Relaxed surfaces of MoN (P-6m2)

Miller indices refer to the conventional cell with roughly a = 2.9 Å, c = 2.9 Å. A slab's termination, or an adsorbate's site, needn't be the most stable one. Unless it was free, the lattice is the bulk crystal's, which may come from another functional.

A (10-10) slab (6 Mo and 6 N atoms), relaxed in r2SCAN with the first 4 atoms held:
12
Lattice="2.8401 0 0 0 2.8621 0 0 0 27.7994" pbc="T T F"
Mo 0 0 12.247
N 1.42 1.431 13.073
Mo 0 1.431 14.726
N 1.42 0 15.552
Mo 0 0 7.409
N 1.42 1.431 8.009
Mo 0 1.431 9.726
N 1.42 0 10.576
Mo 0 0 17.221
N 1.42 1.431 18.006
Mo 0 1.431 19.669
N 1.42 0 20.37

A (10-11) slab (8 Mo and 8 N atoms), relaxed in r2SCAN with the first 6 atoms held:
16
Lattice="2.8621 0 0 1.431 3.7696 0 0 0 27.9636" pbc="T T F"
Mo 2.862 2.14 11.336
N 1.431 2.667 12.892
Mo 1.431 0.51 13.204
N 2.862 1.037 14.76
Mo 1.431 2.65 15.071
N 2.862 3.177 16.627
N 2.862 0.132 7.418
Mo 1.431 1.614 7.68
N 2.862 2.196 9.171
Mo 2.862 0.034 9.452
N 1.431 0.527 11.018
Mo 2.862 1.015 16.92
N 1.431 1.55 18.484
Mo 2.862 3.14 18.803
N 1.431 3.587 20.364
Mo 1.431 1.477 20.54

A (30-31) slab (15 Mo and 15 N atoms), relaxed in r2SCAN with the first 12 atoms held:
30
Lattice="2.8621 0 0 1.431 8.8736 0 0 0 26.0832" pbc="T T F"
N 2.862 0.44 10.86
Mo 1.431 4.762 11.257
N 2.862 3.168 11.653
Mo 1.431 7.489 12.05
N 2.862 5.895 12.447
Mo 2.862 1.342 12.843
N 2.862 8.622 13.24
Mo 2.862 4.069 13.637
N 1.431 2.475 14.033
Mo 2.862 6.797 14.43
N 1.431 5.202 14.827
Mo 1.431 0.65 15.223
Mo 1.431 8.767 7.452
N 2.862 7.322 7.798
Mo 2.862 2.708 8.252
N 1.431 1.139 8.391
Mo 2.862 5.502 8.913
N 1.431 3.994 9.15
Mo 2.862 8.206 9.683
N 1.431 6.629 10.089
Mo 1.431 2.04 10.424
N 1.431 7.916 15.594
Mo 1.431 3.392 16.001
N 2.862 1.763 16.355
Mo 1.431 6.094 16.832
N 2.862 4.436 17.201
Mo 1.431 8.782 17.592
N 2.862 7.249 17.881
Mo 2.862 2.574 18.223
N 1.431 1.109 18.621

A (0001) slab (12 Mo and 12 N atoms), relaxed in r2SCAN:
24
Lattice="2.8621 0 0 0 4.9573 0 0 0 31.6209" pbc="T T F"
N 1.431 4.081 7.584
Mo 1.431 2.522 8.733
Mo 0 4.925 8.71
N 0 1.654 10.118
N 1.431 4.133 10.164
Mo 1.431 2.479 11.541
Mo 0 0.003 11.557
N 0 1.659 12.949
N 1.431 4.129 12.923
Mo 0 0.007 14.395
Mo 1.431 2.486 14.385
N 0 1.665 15.829
N 1.431 4.143 15.792
Mo 0 0.008 17.236
Mo 1.431 2.486 17.226
N 0 1.651 18.698
N 1.431 4.138 18.672
Mo 0 0.001 20.08
Mo 1.431 2.482 20.064
N 0 1.654 21.457
N 1.431 4.132 21.503
Mo 0 0.043 22.888
Mo 1.431 2.447 22.911
N 0 1.602 24.036
